Relaxed structures from a DFT study of these cases:
- H2 adsorbed on a full inhibitor layer of ethanol (bound by EtOH → C2H5O* + ½ H2; 6.7 per nm²) on bare TiN(100)
- the reaction C2H5O* + H2 → EtOH + H* at a full inhibitor layer of ethanol (bound by EtOH → C2H5O* + ½ H2; 6.7 per nm²) on bare TiN(100)

They can include metastable forms and reference structures, such as a clean host or a free molecule. Learned potentials proposed many of the starting structures, and made any amorphous part.

A slab (C24H60N80O12Ti80), relaxed in r2SCAN+rVV10 with the first 80 atoms held:
256
Lattice="13.3585 0 0 0 13.3585 0 0 0 27.5" pbc="T T F"
N 0 0 6
N 6.679 0 6
Ti 4.676 0.668 6
Ti 11.355 0.668 6
N 2.672 1.336 6
N 9.351 1.336 6
Ti 0.668 2.004 6
Ti 7.347 2.004 6
N 5.343 2.672 6
N 12.023 2.672 6
Ti 3.34 3.34 6
Ti 10.019 3.34 6
N 1.336 4.008 6
N 8.015 4.008 6
Ti 6.011 4.676 6
Ti 12.691 4.676 6
N 4.008 5.343 6
N 10.687 5.343 6
Ti 2.004 6.011 6
Ti 8.683 6.011 6
N 0 6.679 6
N 6.679 6.679 6
Ti 4.676 7.347 6
Ti 11.355 7.347 6
N 2.672 8.015 6
N 9.351 8.015 6
Ti 0.668 8.683 6
Ti 7.347 8.683 6
N 5.343 9.351 6
N 12.023 9.351 6
Ti 3.34 10.019 6
Ti 10.019 10.019 6
N 1.336 10.687 6
N 8.015 10.687 6
Ti 6.011 11.355 6
Ti 12.691 11.355 6
N 4.008 12.023 6
N 10.687 12.023 6
Ti 2.004 12.691 6
Ti 8.683 12.691 6
Ti 0 0 8.112
Ti 6.679 0 8.112
N 4.676 0.668 8.112
N 11.355 0.668 8.112
Ti 2.672 1.336 8.112
Ti 9.351 1.336 8.112
N 0.668 2.004 8.112
N 7.347 2.004 8.112
Ti 5.343 2.672 8.112
Ti 12.023 2.672 8.112
N 3.34 3.34 8.112
N 10.019 3.34 8.112
Ti 1.336 4.008 8.112
Ti 8.015 4.008 8.112
N 6.011 4.676 8.112
N 12.691 4.676 8.112
Ti 4.008 5.343 8.112
Ti 10.687 5.343 8.112
N 2.004 6.011 8.112
N 8.683 6.011 8.112
Ti 0 6.679 8.112
Ti 6.679 6.679 8.112
N 4.676 7.347 8.112
N 11.355 7.347 8.112
Ti 2.672 8.015 8.112
Ti 9.351 8.015 8.112
N 0.668 8.683 8.112
N 7.347 8.683 8.112
Ti 5.343 9.351 8.112
Ti 12.023 9.351 8.112
N 3.34 10.019 8.112
N 10.019 10.019 8.112
Ti 1.336 10.687 8.112
Ti 8.015 10.687 8.112
N 6.011 11.355 8.112
N 12.691 11.355 8.112
Ti 4.008 12.023 8.112
Ti 10.687 12.023 8.112
N 2.004 12.691 8.112
N 8.683 12.691 8.112
Ti 4.671 0.641 10.221
Ti 11.349 0.678 10.219
N 9.346 1.333 10.243
Ti 0.667 2.007 10.216
Ti 7.345 2.002 10.231
N 5.345 2.673 10.244
Ti 3.342 3.33 10.223
Ti 10.026 3.366 10.22
N 1.333 4.02 10.235
Ti 12.653 4.647 10.212
Ti 6.02 4.71 10.223
Ti 2.043 6.039 10.215
Ti 8.676 5.975 10.222
N 0.004 6.668 10.234
Ti 4.669 7.319 10.22
Ti 11.352 7.359 10.223
N 9.35 8.013 10.246
Ti 0.668 8.683 10.215
Ti 7.35 8.685 10.228
N 5.346 9.352 10.243
Ti 3.342 10.009 10.219
Ti 10.025 10.046 10.222
N 1.332 10.699 10.233
Ti 12.65 11.326 10.212
Ti 6.02 11.39 10.223
Ti 8.673 12.648 10.225
Ti 2.043 12.719 10.21
N 0.003 13.348 10.232
N 6.683 0.005 10.264
N 2.675 1.342 10.256
N 12.019 2.666 10.257
N 8.013 4 10.263
N 4.011 5.336 10.267
N 10.684 5.351 10.264
N 6.683 6.686 10.262
N 2.675 8.02 10.255
N 12.019 9.345 10.258
N 8.012 10.679 10.269
N 4.012 12.016 10.263
N 10.682 12.029 10.265
Ti 13.355 0.014 12.2
Ti 9.354 1.34 12.211
Ti 5.341 2.668 12.216
Ti 1.332 3.992 12.21
Ti 0 6.698 12.202
Ti 9.358 8.019 12.218
Ti 5.338 9.349 12.21
Ti 1.339 10.673 12.203
N 4.67 0.682 12.317
N 11.361 0.675 12.293
N 0.665 2.002 12.292
N 7.347 2 12.309
N 3.332 3.329 12.308
N 10.024 3.323 12.309
N 6.019 4.666 12.304
N 12.705 4.675 12.304
N 1.989 6.013 12.325
N 8.683 6.021 12.306
N 4.673 7.362 12.312
N 11.364 7.36 12.314
N 0.669 8.684 12.294
N 7.347 8.683 12.301
N 3.334 10.009 12.304
N 10.026 10.005 12.325
N 6.007 11.343 12.3
N 12.705 11.359 12.307
N 1.984 12.691 12.309
N 8.68 12.696 12.308
Ti 10.708 5.331 12.532
Ti 3.989 5.354 12.534
Ti 3.99 12.033 12.532
Ti 10.697 12.015 12.541
Ti 2.664 1.345 12.563
Ti 12.031 2.664 12.588
Ti 8.006 4.005 12.572
Ti 6.697 6.679 12.57
Ti 2.669 8.026 12.568
Ti 12.032 9.35 12.571
Ti 8.002 10.671 12.617
Ti 6.691 13.353 12.579
O 3.956 11.872 14.348
O 6.653 0.094 14.391
O 2.503 1.299 14.385
O 12.089 2.648 14.386
O 8.046 3.9 14.374
O 4.019 5.17 14.355
O 10.732 5.488 14.354
O 6.671 6.797 14.375
O 2.559 8.002 14.387
O 12.231 9.443 14.391
O 7.956 10.637 14.393
O 10.7 12.222 14.361
H 10.575 0.881 14.711
H 4.452 3.195 14.683
H 10.406 7.471 14.747
H 4.227 9.896 14.821
H 0.033 4.911 14.91
H 0.812 9.885 14.9
H 13.014 11.248 14.945
H 0.61 0.765 14.971
H 1.183 3.539 15.028
C 4.639 4.186 15.138
H 5.723 4.364 15.141
H 1.983 6.186 15.11
H 6.309 8.655 15.134
H 1.851 12.845 15.062
H 9.132 13.286 15.129
C 10.231 13.287 15.145
C 1.666 0.555 15.23
H 6.218 1.918 15.202
H 8.48 2.106 15.248
C 10.214 6.481 15.197
H 0.743 7.467 15.175
H 4.94 7.52 15.179
C 13.138 10.18 15.172
C 4.46 10.898 15.219
H 4.909 0.718 15.252
H 9.779 3.315 15.263
H 9.125 6.348 15.276
C 1.818 7.249 15.313
C 6.025 7.607 15.32
H 5.551 11.009 15.262
C 5.992 0.854 15.369
C 8.698 3.177 15.381
C 0.333 4.047 15.503
C 12.513 3.106 15.636
H 10.147 9.885 15.636
C 8.144 10.644 15.773
H 8.905 8.65 15.897
H 11.68 3.63 16.12
H 8.395 11.66 16.091
C 9.221 9.659 16.164
H 12.77 2.24 16.26
H 7.195 10.382 16.264
H 3.012 3.954 16.531
C 4.082 4.161 16.548
H 0.663 4.403 16.483
H 11.96 6.561 16.453
H 2.761 10.914 16.541
C 10.879 6.44 16.559
C 3.846 11.026 16.599
C 10.751 13.194 16.567
H 11.844 13.188 16.569
C 1.918 0.9 16.685
C 6.411 7.21 16.733
C 2.238 7.572 16.732
C 12.917 9.945 16.653
C 6.439 0.453 16.762
C 8.243 3.63 16.755
H 7.508 0.634 16.898
H 2.965 0.715 16.933
H 1.701 1.949 16.886
H 7.177 3.441 16.896
H 8.418 4.699 16.88
H 6.167 6.162 16.911
H 3.293 7.332 16.872
H 7.48 7.343 16.903
H 12.985 8.883 16.895
H 6.247 12.751 16.935
H 4.24 5.119 17.046
H 2.091 8.629 16.954
H 11.934 10.307 16.951
H 4.067 12.002 17.034
H 4.572 3.38 17.135
H 10.683 5.489 17.06
H 10.404 12.28 17.054
H 10.41 0.693 17.153
H 10.505 7.247 17.193
H 9.397 9.69 17.243
H 0.313 10.482 17.235
H 1.294 0.282 17.337
H 4.236 10.251 17.263
H 1.653 6.984 17.445
H 5.896 1.03 17.515
H 8.793 3.093 17.534
H 5.869 7.823 17.459

A slab (C24H62N80O12Ti80), relaxed in r2SCAN+rVV10 with the first 80 atoms held:
258
Lattice="13.3585 0 0 0 13.3585 0 0 0 27.5" pbc="T T F"
N 0 0 6
N 6.679 0 6
Ti 4.676 0.668 6
Ti 11.355 0.668 6
N 2.672 1.336 6
N 9.351 1.336 6
Ti 0.668 2.004 6
Ti 7.347 2.004 6
N 5.343 2.672 6
N 12.023 2.672 6
Ti 3.34 3.34 6
Ti 10.019 3.34 6
N 1.336 4.008 6
N 8.015 4.008 6
Ti 6.011 4.676 6
Ti 12.691 4.676 6
N 4.008 5.343 6
N 10.687 5.343 6
Ti 2.004 6.011 6
Ti 8.683 6.011 6
N 0 6.679 6
N 6.679 6.679 6
Ti 4.676 7.347 6
Ti 11.355 7.347 6
N 2.672 8.015 6
N 9.351 8.015 6
Ti 0.668 8.683 6
Ti 7.347 8.683 6
N 5.343 9.351 6
N 12.023 9.351 6
Ti 3.34 10.019 6
Ti 10.019 10.019 6
N 1.336 10.687 6
N 8.015 10.687 6
Ti 6.011 11.355 6
Ti 12.691 11.355 6
N 4.008 12.023 6
N 10.687 12.023 6
Ti 2.004 12.691 6
Ti 8.683 12.691 6
Ti 0 0 8.112
Ti 6.679 0 8.112
N 4.676 0.668 8.112
N 11.355 0.668 8.112
Ti 2.672 1.336 8.112
Ti 9.351 1.336 8.112
N 0.668 2.004 8.112
N 7.347 2.004 8.112
Ti 5.343 2.672 8.112
Ti 12.023 2.672 8.112
N 3.34 3.34 8.112
N 10.019 3.34 8.112
Ti 1.336 4.008 8.112
Ti 8.015 4.008 8.112
N 6.011 4.676 8.112
N 12.691 4.676 8.112
Ti 4.008 5.343 8.112
Ti 10.687 5.343 8.112
N 2.004 6.011 8.112
N 8.683 6.011 8.112
Ti 0 6.679 8.112
Ti 6.679 6.679 8.112
N 4.676 7.347 8.112
N 11.355 7.347 8.112
Ti 2.672 8.015 8.112
Ti 9.351 8.015 8.112
N 0.668 8.683 8.112
N 7.347 8.683 8.112
Ti 5.343 9.351 8.112
Ti 12.023 9.351 8.112
N 3.34 10.019 8.112
N 10.019 10.019 8.112
Ti 1.336 10.687 8.112
Ti 8.015 10.687 8.112
N 6.011 11.355 8.112
N 12.691 11.355 8.112
Ti 4.008 12.023 8.112
Ti 10.687 12.023 8.112
N 2.004 12.691 8.112
N 8.683 12.691 8.112
Ti 4.67 0.641 10.222
Ti 11.349 0.675 10.22
N 9.347 1.332 10.243
Ti 0.667 2.006 10.214
Ti 7.345 2.001 10.23
N 5.346 2.672 10.244
Ti 3.345 3.331 10.222
Ti 10.025 3.364 10.217
N 1.334 4.02 10.236
Ti 6.021 4.708 10.221
Ti 12.658 4.659 10.222
Ti 2.029 6.046 10.224
Ti 8.674 5.975 10.218
N 0.002 6.668 10.216
Ti 4.665 7.317 10.222
Ti 11.363 7.36 10.228
N 9.35 8.014 10.245
Ti 0.669 8.67 10.228
Ti 7.346 8.686 10.226
N 5.345 9.351 10.243
Ti 3.34 10.007 10.222
Ti 10.024 10.048 10.221
N 1.333 10.696 10.235
Ti 12.652 11.326 10.212
Ti 6.019 11.391 10.225
Ti 8.674 12.649 10.225
Ti 2.045 12.721 10.21
N 0.003 13.348 10.232
N 6.682 0.005 10.266
N 2.675 1.343 10.256
N 12.02 2.667 10.252
N 8.013 4 10.261
N 4.009 5.337 10.265
N 10.683 5.351 10.264
N 6.681 6.686 10.26
N 2.674 8.02 10.26
N 12.021 9.347 10.26
N 8.012 10.68 10.269
N 4.011 12.015 10.264
N 10.683 12.028 10.267
Ti -0.001 0.014 12.2
Ti 9.354 1.342 12.21
Ti 5.34 2.669 12.216
Ti 1.34 3.993 12.206
Ti 13.351 6.702 12.228
Ti 9.357 8.021 12.213
Ti 5.337 9.348 12.21
Ti 1.341 10.669 12.205
N 4.671 0.683 12.317
N 11.361 0.678 12.302
N 0.669 2.004 12.292
N 7.347 1.999 12.307
N 3.333 3.33 12.309
N 10.024 3.322 12.311
N 6.019 4.664 12.303
N 12.702 4.666 12.303
N 1.993 6.011 12.328
N 8.682 6.019 12.299
N 4.67 7.361 12.312
N 11.351 7.368 12.3
N 0.674 8.69 12.303
N 7.346 8.683 12.299
N 3.334 10.007 12.308
N 10.026 10.008 12.324
N 6.008 11.343 12.302
N 12.705 11.361 12.304
N 1.986 12.691 12.311
N 8.682 12.697 12.307
Ti 10.69 5.326 12.505
Ti 3.99 5.356 12.536
Ti 3.99 12.033 12.536
Ti 10.696 12.022 12.549
Ti 2.665 1.345 12.571
Ti 12.032 2.667 12.563
Ti 8.002 4.002 12.576
Ti 6.698 6.674 12.557
Ti 2.667 8.02 12.613
Ti 12.026 9.36 12.566
Ti 8.005 10.671 12.612
Ti 6.694 13.353 12.579
H 12.732 6.381 14.232
O 10.719 5.499 14.336
H 13.332 6.837 14.337
O 6.673 0.096 14.39
O 2.504 1.288 14.389
O 12.173 2.703 14.381
O 8.055 3.903 14.376
O 4.019 5.179 14.356
O 6.69 6.787 14.363
O 2.61 8.003 14.428
O 12.237 9.449 14.39
O 7.97 10.638 14.388
O 3.969 11.882 14.351
O 10.717 12.223 14.365
H 4.464 3.203 14.673
H 10.751 0.868 14.813
H 10.382 7.477 14.753
H 0.824 9.922 14.852
H 4.216 9.926 14.906
H 13.003 11.262 14.942
H 0.623 0.773 15.037
H 0.673 3.152 15.123
H 5.03 7.678 15.137
H 6.499 8.679 15.101
H 1.846 12.831 15.055
H 9.227 0.013 15.159
H 6.254 1.937 15.173
C 4.6 4.189 15.158
H 5.677 4.384 15.24
H 12.835 4.472 15.152
H 9.081 6.346 15.213
C 10.172 6.478 15.177
C 13.151 10.194 15.154
C 4.513 10.937 15.231
H 5.606 11.011 15.18
C 10.324 13.287 15.194
C 1.684 0.541 15.251
H 4.958 0.728 15.299
H 8.568 2.135 15.258
H 9.811 3.402 15.281
C 12.97 3.395 15.306
C 6.116 7.665 15.293
C 6.044 0.875 15.374
C 8.736 3.215 15.39
H 2.075 6.282 15.384
C 2.037 7.367 15.54
H 0.985 7.671 15.61
H 10.161 9.879 15.645
C 8.172 10.683 15.767
H 8.892 8.677 15.94
H 8.448 11.702 16.048
C 9.23 9.685 16.179
H 7.222 10.457 16.274
H 2.868 3.935 16.407
C 3.936 4.129 16.519
H 11.861 6.575 16.52
C 10.782 6.407 16.565
C 12.982 9.945 16.641
C 4.023 11.167 16.647
H 11.889 13 16.646
C 10.799 13.079 16.619
C 1.998 0.853 16.7
C 12.585 3.029 16.725
C 6.446 7.242 16.712
H 2.934 11.087 16.693
C 6.547 0.512 16.758
C 8.243 3.649 16.758
H 3.767 7.44 16.834
C 2.721 7.741 16.838
H 3.051 0.65 16.902
H 7.613 0.725 16.858
H 1.802 1.901 16.929
H 12.727 1.963 16.905
H 11.535 3.27 16.9
H 7.185 3.412 16.887
H 8.366 4.726 16.881
H 6.046 6.248 16.918
H 7.526 7.211 16.869
H 13.091 8.886 16.881
H 10.606 5.427 17.012
H 2.663 8.816 17.007
H 11.996 10.272 16.97
H 4.305 12.159 16.998
H 10.381 12.167 17.048
H 6.393 12.809 16.955
H 4.368 3.324 17.12
H 4.062 5.071 17.057
H 10.503 0.567 17.243
H 10.349 7.169 17.216
H 0.377 10.505 17.201
H 9.41 9.739 17.257
H 4.452 10.424 17.325
H 1.392 0.233 17.366
H 13.192 3.588 17.443
H 6.018 7.946 17.431
H 6.012 1.086 17.52
H 8.807 3.141 17.545
H 2.222 7.236 17.67

A slab (C24H62N80O12Ti80), relaxed in r2SCAN+rVV10 with the first 80 atoms held:
258
Lattice="13.3585 0 0 0 13.3585 0 0 0 27.5" pbc="T T F"
N 0 0 6
N 6.679 0 6
Ti 4.676 0.668 6
Ti 11.355 0.668 6
N 2.672 1.336 6
N 9.351 1.336 6
Ti 0.668 2.004 6
Ti 7.347 2.004 6
N 5.343 2.672 6
N 12.023 2.672 6
Ti 3.34 3.34 6
Ti 10.019 3.34 6
N 1.336 4.008 6
N 8.015 4.008 6
Ti 6.011 4.676 6
Ti 12.691 4.676 6
N 4.008 5.343 6
N 10.687 5.343 6
Ti 2.004 6.011 6
Ti 8.683 6.011 6
N 0 6.679 6
N 6.679 6.679 6
Ti 4.676 7.347 6
Ti 11.355 7.347 6
N 2.672 8.015 6
N 9.351 8.015 6
Ti 0.668 8.683 6
Ti 7.347 8.683 6
N 5.343 9.351 6
N 12.023 9.351 6
Ti 3.34 10.019 6
Ti 10.019 10.019 6
N 1.336 10.687 6
N 8.015 10.687 6
Ti 6.011 11.355 6
Ti 12.691 11.355 6
N 4.008 12.023 6
N 10.687 12.023 6
Ti 2.004 12.691 6
Ti 8.683 12.691 6
Ti 0 0 8.112
Ti 6.679 0 8.112
N 4.676 0.668 8.112
N 11.355 0.668 8.112
Ti 2.672 1.336 8.112
Ti 9.351 1.336 8.112
N 0.668 2.004 8.112
N 7.347 2.004 8.112
Ti 5.343 2.672 8.112
Ti 12.023 2.672 8.112
N 3.34 3.34 8.112
N 10.019 3.34 8.112
Ti 1.336 4.008 8.112
Ti 8.015 4.008 8.112
N 6.011 4.676 8.112
N 12.691 4.676 8.112
Ti 4.008 5.343 8.112
Ti 10.687 5.343 8.112
N 2.004 6.011 8.112
N 8.683 6.011 8.112
Ti 0 6.679 8.112
Ti 6.679 6.679 8.112
N 4.676 7.347 8.112
N 11.355 7.347 8.112
Ti 2.672 8.015 8.112
Ti 9.351 8.015 8.112
N 0.668 8.683 8.112
N 7.347 8.683 8.112
Ti 5.343 9.351 8.112
Ti 12.023 9.351 8.112
N 3.34 10.019 8.112
N 10.019 10.019 8.112
Ti 1.336 10.687 8.112
Ti 8.015 10.687 8.112
N 6.011 11.355 8.112
N 12.691 11.355 8.112
Ti 4.008 12.023 8.112
Ti 10.687 12.023 8.112
N 2.004 12.691 8.112
N 8.683 12.691 8.112
Ti 4.673 0.639 10.218
Ti 11.352 0.682 10.227
N 9.35 1.334 10.246
Ti 0.664 2.017 10.223
Ti 7.351 2.001 10.229
N 5.346 2.672 10.242
Ti 3.335 3.331 10.224
Ti 10.033 3.367 10.227
N 1.334 4.02 10.215
Ti 12.663 4.643 10.222
Ti 6.021 4.71 10.219
Ti 2.036 6.028 10.223
Ti 8.675 5.976 10.223
N 0.002 6.668 10.238
Ti 4.667 7.32 10.218
Ti 11.351 7.359 10.224
N 9.349 8.013 10.245
Ti 0.669 8.682 10.216
Ti 7.35 8.684 10.227
N 5.346 9.351 10.241
Ti 3.343 10.01 10.218
Ti 10.025 10.045 10.223
N 1.332 10.698 10.232
Ti 12.648 11.325 10.211
Ti 6.021 11.39 10.222
Ti 2.041 12.718 10.209
Ti 8.676 12.65 10.227
N 0.002 13.349 10.233
N 6.684 0.005 10.263
N 2.674 1.341 10.257
N 12.02 2.668 10.262
N 8.016 4 10.264
N 4.011 5.336 10.263
N 10.686 5.351 10.267
N 6.682 6.686 10.26
N 2.673 8.018 10.253
N 12.019 9.345 10.258
N 8.012 10.68 10.269
N 4.011 12.016 10.262
N 10.683 12.03 10.268
Ti 13.353 0.016 12.201
Ti 9.359 1.343 12.214
Ti 5.34 2.667 12.211
Ti 1.341 3.983 12.224
Ti 13.356 6.697 12.208
Ti 9.356 8.019 12.219
Ti 5.337 9.348 12.208
Ti 1.339 10.673 12.201
N 4.673 0.679 12.314
N 11.363 0.678 12.307
N 0.66 1.997 12.292
N 7.348 1.998 12.305
N 3.345 3.325 12.296
N 10.031 3.324 12.328
N 6.017 4.666 12.298
N 12.701 4.676 12.319
N 1.993 6.017 12.315
N 8.679 6.021 12.302
N 4.67 7.363 12.309
N 11.364 7.362 12.311
N 0.667 8.683 12.293
N 7.345 8.683 12.3
N 3.332 10.007 12.304
N 10.024 10.005 12.324
N 6.007 11.343 12.297
N 12.705 11.359 12.308
N 1.986 12.688 12.306
N 8.682 12.697 12.309
Ti 2.672 1.332 12.538
Ti 10.708 5.332 12.533
Ti 3.997 5.358 12.525
Ti 3.991 12.028 12.529
Ti 10.696 12.013 12.544
Ti 7.995 4.008 12.561
Ti 6.694 6.681 12.565
Ti 2.665 8.02 12.566
Ti 12.029 9.348 12.574
Ti 7.999 10.672 12.612
Ti 6.692 13.355 12.576
Ti 12.042 2.67 12.652
H 1.642 3.468 14.266
H 1.449 4.201 14.328
O 4.014 5.182 14.348
O 3.952 11.87 14.346
O 6.653 0.095 14.387
O 2.499 1.3 14.372
O 12.139 2.662 14.441
O 7.983 3.92 14.367
O 10.688 5.527 14.356
O 6.646 6.801 14.37
O 2.528 7.975 14.385
O 12.221 9.436 14.394
O 7.939 10.643 14.387
O 10.695 12.2 14.366
H 4.426 3.196 14.656
H 10.222 7.492 14.704
H 10.621 0.84 14.803
H 4.19 9.889 14.812
H 0.609 0.703 14.91
H 0.797 9.893 14.911
H 12.986 11.244 14.965
H 1.885 12.819 15.014
C 4.599 4.18 15.134
H 1.865 6.166 15.061
H 8.97 6.302 15.149
C 10.052 6.492 15.149
H 0.682 7.5 15.145
H 4.908 7.563 15.124
H 6.303 8.669 15.114
H 9.133 13.283 15.121
C 1.666 0.521 15.19
H 4.906 0.745 15.228
H 6.231 1.93 15.181
H 5.683 4.351 15.179
C 13.119 10.174 15.183
C 4.43 10.885 15.218
C 10.231 13.241 15.183
H 8.566 2.177 15.264
H 9.728 3.521 15.301
C 1.746 7.234 15.286
C 5.99 7.628 15.294
H 5.521 10.981 15.275
C 5.99 0.869 15.354
C 8.668 3.267 15.395
H 10.089 9.871 15.677
C 12.195 2.732 15.837
H 12.644 4.828 15.773
C 8.095 10.664 15.771
H 8.817 8.665 15.927
H 8.346 11.681 16.084
H 12.653 1.812 16.219
H 11.17 2.755 16.225
C 9.149 9.668 16.192
H 7.135 10.414 16.245
H 0.668 3.824 16.254
C 12.95 3.95 16.341
H 2.917 3.947 16.464
C 3.991 4.13 16.522
H 2.717 10.909 16.523
C 10.609 6.498 16.56
H 11.664 6.781 16.556
C 3.802 11.013 16.592
C 10.681 13.052 16.619
C 1.875 0.853 16.654
C 6.323 7.228 16.719
C 2.171 7.503 16.715
C 12.898 9.923 16.661
H 11.772 13.01 16.673
C 6.417 0.471 16.753
C 8.139 3.675 16.757
H 3.218 7.223 16.847
H 7.487 0.64 16.9
H 2.922 0.697 16.922
H 1.62 1.892 16.868
H 7.094 3.385 16.878
H 8.209 4.757 16.882
H 6.032 6.192 16.898
H 7.393 7.317 16.915
H 12.989 8.861 16.895
H 6.211 12.773 16.93
H 10.518 5.507 17.007
H 2.06 8.559 16.962
H 11.904 10.257 16.958
H 4.028 11.984 17.035
H 10.287 12.123 17.033
H 4.44 3.319 17.103
H 4.151 5.068 17.056
H 10.338 0.524 17.241
H 10.068 7.21 17.185
H 1.258 0.207 17.285
H 9.308 9.703 17.274
H 4.179 10.23 17.256
H 0.278 10.472 17.252
H 12.716 4.117 17.395
H 1.565 6.915 17.41
H 5.789 7.867 17.427
H 5.873 1.058 17.498
H 8.72 3.195 17.549
